Relaxed structures: R-3m Y2C(0001) on Pm-3m HfRu(110)

5 cells of Y2C(0001) on 4 of HfRu(110), with [10-10] along [001]; the film is strained by +3.0% and +0.9% in the plane and −1.1% along its normal. The learned potential PET-MAD placed the film on the substrate, for up to three pairs of terminations. DFT then relaxed up to 6 Å on each side of the interface, with the rest of the substrate held and the rest of the film rigid, and the same atoms of each slab alone.

The interface (10 C, 24 Hf, 24 Ru and 20 Y atoms), relaxed in r2SCAN+rVV10:
78
Lattice="-6.4389 0 0 -3.2194 -9.1059 0 0 0 36" pbc="T T F"
Hf -6.434 -6.831 6.533
Hf -3.214 -6.831 6.533
Hf -6.434 -2.278 6.533
Hf -3.214 -2.278 6.533
Ru -8.043 -4.561 6.756
Ru -4.824 -4.561 6.756
Ru -4.824 -0.008 6.756
Ru -1.604 -0.008 6.756
Hf -6.435 -4.554 8.824
Hf -3.216 -4.554 8.824
Hf -6.435 -0.002 8.824
Hf -3.216 -0.002 8.824
Ru -8.048 -6.832 8.873
Ru -4.829 -6.832 8.873
Ru -4.829 -2.279 8.873
Ru -1.609 -2.279 8.873
Hf -6.439 -6.829 11.159
Hf -3.219 -6.829 11.159
Ru -4.829 -4.553 11.159
Ru -1.61 -4.553 11.159
Hf -6.439 -2.276 11.159
Hf -3.219 -2.276 11.159
Ru -4.829 0 11.159
Ru -1.61 0 11.159
Hf -9.655 -9.104 13.426
Ru -8.045 -6.829 13.424
Ru -4.826 -6.829 13.424
Hf -6.436 -4.553 13.426
Hf -3.217 -4.551 13.425
Ru -4.827 -2.276 13.422
Ru -1.606 -2.276 13.429
Hf -3.217 -0.002 13.425
Ru -4.822 -9.102 15.696
Hf -6.434 -6.838 15.741
Hf -3.214 -6.82 15.741
Ru -8.042 -4.556 15.696
Ru -4.822 -4.548 15.698
Hf -6.427 -2.276 15.741
Hf -3.22 -2.275 15.746
Ru -4.822 -0.004 15.698
Ru -8.019 -6.834 17.924
Ru -4.798 -6.822 17.922
Ru -1.563 -2.276 17.892
Hf -3.22 -9.083 17.97
Hf -6.44 -4.576 17.973
Hf -3.214 -4.533 18.003
Ru -4.803 -2.275 17.97
Hf -3.213 -0.016 18.005
Y -5.095 -7.623 20.792
Y -8.314 -5.987 20.794
Y -1.886 -2.254 20.756
Y -5.093 -4.018 20.871
Y -5.093 -0.479 20.874
C -3 -4.073 22.12
C -3.001 -0.432 22.119
C -2.99 -7.721 22.179
C -6.21 -5.892 22.177
C -6.194 -2.253 22.212
Y -7.249 -7.713 23.485
Y -4.031 -5.891 23.483
Y -7.27 -4.075 23.468
Y -4.019 -2.25 23.502
Y -0.831 -0.425 23.468
Y -2.932 -7.745 26.823
Y -6.152 -5.924 26.823
Y -2.932 -4.103 26.823
Y -6.152 -2.282 26.823
Y -2.932 -0.46 26.823
C -7.227 -7.746 28.201
C -4.008 -5.925 28.201
C -7.227 -4.103 28.201
C -4.008 -2.282 28.201
C -0.788 -0.461 28.201
Y -5.079 -7.747 29.459
Y -8.299 -5.926 29.459
Y -5.079 -4.105 29.459
Y -1.86 -2.284 29.459
Y -5.079 -0.463 29.459

The strained slab of R-3m Y2C(0001) alone (10 C and 20 Y atoms), relaxed in r2SCAN+rVV10:
30
Lattice="-6.4389 0 0 -3.2194 -9.1059 0 0 0 22.4" pbc="T T F"
Y -5.104 -7.715 6.961
Y -8.324 -5.894 6.961
Y -5.104 -4.073 6.961
Y -1.885 -2.252 6.961
Y -5.104 -0.431 6.961
C -2.961 -7.712 8.13
C -6.181 -5.891 8.13
C -2.961 -4.07 8.13
C -6.181 -2.249 8.13
C -2.961 -0.428 8.13
Y -7.247 -7.719 9.593
Y -4.027 -5.897 9.593
Y -7.247 -4.076 9.593
Y -4.027 -2.255 9.593
Y -0.808 -0.434 9.593
Y -2.92 -7.733 12.881
Y -6.14 -5.912 12.881
Y -2.92 -4.091 12.881
Y -6.14 -2.269 12.881
Y -2.92 -0.448 12.881
C -7.215 -7.734 14.26
C -3.995 -5.912 14.26
C -7.215 -4.091 14.26
C -3.995 -2.27 14.26
C -0.776 -0.449 14.26
Y -5.067 -7.735 15.517
Y -8.286 -5.914 15.517
Y -5.067 -4.093 15.517
Y -1.847 -2.272 15.517
Y -5.067 -0.451 15.517
